Relaxed surfaces of MgSrZr2N4 (R-3m)

Miller indices refer to the conventional cell with roughly a = 3.3 Å, c = 33.2 Å. A slab's termination, or an adsorbate's site, needn't be the most stable one. Unless it was free, the lattice is the bulk crystal's, which may come from another functional.

A (01-18) slab (5 Mg, 20 N, 5 Sr and 10 Zr atoms), relaxed in r2SCAN:
40
Lattice="3.2928 0 0 0 13.4169 0 0 0 25.2515" pbc="T T F"
Sr 1.646 5.191 7.579
N 0 3.02 7.749
Zr 1.646 1.565 7.941
N 0 13.393 8.033
N 0 7.125 8.119
N 0 10.135 8.1
Mg 1.646 11.721 8.115
Zr 1.646 8.717 8.205
N 1.646 1.474 10.047
Sr 0 3.52 10.195
Zr 0 13.319 10.186
Zr 0 6.939 10.315
N 1.646 8.552 10.286
N 1.646 5.491 10.402
Mg 0 10.166 10.37
N 1.646 11.821 10.355
N 0 13.268 12.462
Sr 1.646 1.86 12.626
N 0 6.926 12.593
Mg 1.646 8.568 12.626
Zr 1.646 11.747 12.555
Zr 1.646 5.389 12.697
N 0 10.21 12.659
N 0 3.868 12.789
N 1.646 11.645 14.85
N 1.646 5.315 14.896
Mg 0 6.971 14.881
Zr 0 10.197 14.937
N 1.646 8.585 14.965
Sr 0 0.199 15.057
Zr 0 3.817 15.065
N 1.646 2.245 15.204
Zr 1.646 8.419 17.046
Mg 1.646 5.415 17.137
N 0 10.011 17.132
N 0 3.744 17.218
N 0 7.001 17.152
Zr 1.646 2.154 17.311
N 0 0.7 17.502
Sr 1.646 11.945 17.672

A (01-15) slab (8 Mg, 32 N, 8 Sr and 16 Zr atoms), relaxed in r2SCAN:
64
Lattice="6.5857 0 0 1.6464 12.0323 0 0 0 25.8791" pbc="T T F"
Sr 4.942 2.092 6.559
N 3.383 0.816 7.743
N 6.498 0.816 7.745
Zr 6.586 11.519 8.448
Zr 3.293 11.676 8.357
N 1.669 10.115 8.866
N 4.919 10.114 8.867
Mg 3.294 8.608 9.258
Mg 6.584 8.564 9.283
N 1.645 7.072 9.52
N 4.94 7.072 9.525
Sr 3.28 2.206 9.929
Sr 6.597 2.201 9.932
Zr 3.289 5.718 9.89
Zr 6.589 5.703 9.891
N 4.94 4.149 10.052
N 1.645 4.176 10.111
N 1.647 0.088 10.411
N 4.939 0.039 10.477
Zr 1.652 10.597 10.964
Zr 4.934 10.596 10.964
N 3.292 9.17 11.438
N 6.587 9.162 11.421
Mg 1.645 7.558 11.74
Mg 4.94 7.552 11.741
N 3.296 5.932 11.959
N 6.582 5.928 11.96
Zr 1.647 4.335 12.271
Zr 4.939 4.325 12.274
N 3.298 2.928 12.658
N 6.58 2.927 12.657
Sr 4.939 0.941 12.942
Sr 1.647 0.953 12.937
N 1.652 11 13.222
N 4.934 10.999 13.221
Zr 3.293 9.601 13.605
Zr 6.585 9.592 13.608
N 1.65 7.999 13.919
N 4.936 7.995 13.92
Mg 3.292 6.375 14.138
Mg 6.587 6.369 14.139
N 4.94 4.756 14.441
N 1.645 4.764 14.458
Zr 3.298 3.331 14.916
Zr 6.58 3.33 14.915
N 1.646 1.856 15.402
N 4.939 1.806 15.468
N 3.292 9.778 15.827
N 6.587 9.751 15.768
Sr 1.635 11.726 15.947
Zr 1.643 8.224 15.988
Zr 4.943 8.208 15.989
Sr 4.952 11.721 15.95
N 3.292 6.854 16.354
N 6.587 6.854 16.359
Mg 4.938 5.319 16.621
Mg 1.648 5.363 16.596
N 3.313 3.813 17.012
N 6.563 3.812 17.013
Zr 1.646 2.408 17.431
Zr 4.939 2.251 17.522
N 3.203 1.079 18.136
N 6.673 1.079 18.134
Sr 3.291 11.835 19.32

A (0 1 -1 11) slab (10 Mg, 40 N, 10 Sr and 20 Zr atoms), relaxed in r2SCAN:
80
Lattice="6.5857 0 0 1.6464 15.2157 0 0 0 25.7583" pbc="T T F"
Sr 6.585 12.76 7.398
N 1.579 14.246 8.252
N 5.007 14.247 8.252
Zr 1.647 0.409 8.542
Zr 4.939 0.547 8.662
N 3.271 1.908 8.754
N 6.607 1.908 8.754
Mg 1.647 3.354 8.99
Mg 4.939 3.421 8.989
N 3.295 5.017 9.166
N 6.583 5.018 9.167
Zr 1.649 6.543 9.299
Zr 4.939 6.563 9.296
N 3.293 8.029 9.303
N 6.584 8.048 9.291
Sr 1.673 10.074 9.479
Sr 4.911 10.08 9.483
N 6.586 12.05 9.963
N 3.293 12.042 10.207
Zr 1.667 13.52 10.288
Zr 4.919 13.521 10.29
N 3.293 15.092 10.566
N 6.586 15.141 10.662
Mg 3.274 1.478 10.992
Mg 6.604 1.478 10.992
N 4.939 3.136 11.23
N 1.647 3.111 11.262
Zr 3.3 4.592 11.288
Zr 6.579 4.594 11.285
N 1.646 6.169 11.356
N 4.94 6.172 11.361
Sr 3.291 8.155 11.819
Sr 6.588 8.162 11.812
N 1.64 10.079 12.18
N 4.946 10.078 12.181
Zr 3.292 11.598 12.329
Zr 6.586 11.584 12.351
N 1.623 13.118 12.527
N 4.963 13.118 12.527
Mg 6.586 14.749 12.852
Mg 3.293 14.759 12.906
N 3.269 1.175 13.231
N 6.609 1.175 13.231
Zr 1.646 2.709 13.407
Zr 4.94 2.694 13.429
N 3.286 4.215 13.577
N 6.592 4.213 13.579
Sr 1.644 6.131 13.946
Sr 4.941 6.138 13.939
N 3.292 8.121 14.398
N 6.586 8.123 14.402
Zr 1.654 9.699 14.473
Zr 4.932 9.7 14.47
N 3.293 11.157 14.528
N 6.585 11.181 14.496
Mg 1.628 12.814 14.767
Mg 4.958 12.814 14.766
N 3.293 14.367 15.097
N 6.585 14.416 15.193
Zr 3.313 0.771 15.468
Zr 6.565 0.773 15.47
N 4.939 2.251 15.551
N 1.646 2.242 15.795
Sr 3.321 4.212 16.275
Sr 6.559 4.218 16.279
N 1.648 6.244 16.468
N 4.939 6.264 16.456
Zr 3.293 7.73 16.462
Zr 6.583 7.749 16.459
N 1.649 9.275 16.591
N 4.937 9.275 16.593
Mg 3.293 10.871 16.769
Mg 6.585 10.938 16.768
N 1.625 12.385 17.004
N 4.961 12.385 17.004
Zr 3.293 13.745 17.096
Zr 6.585 13.883 17.217
N 0.067 0.047 17.506
N 3.225 0.046 17.506
Sr 1.647 1.533 18.36
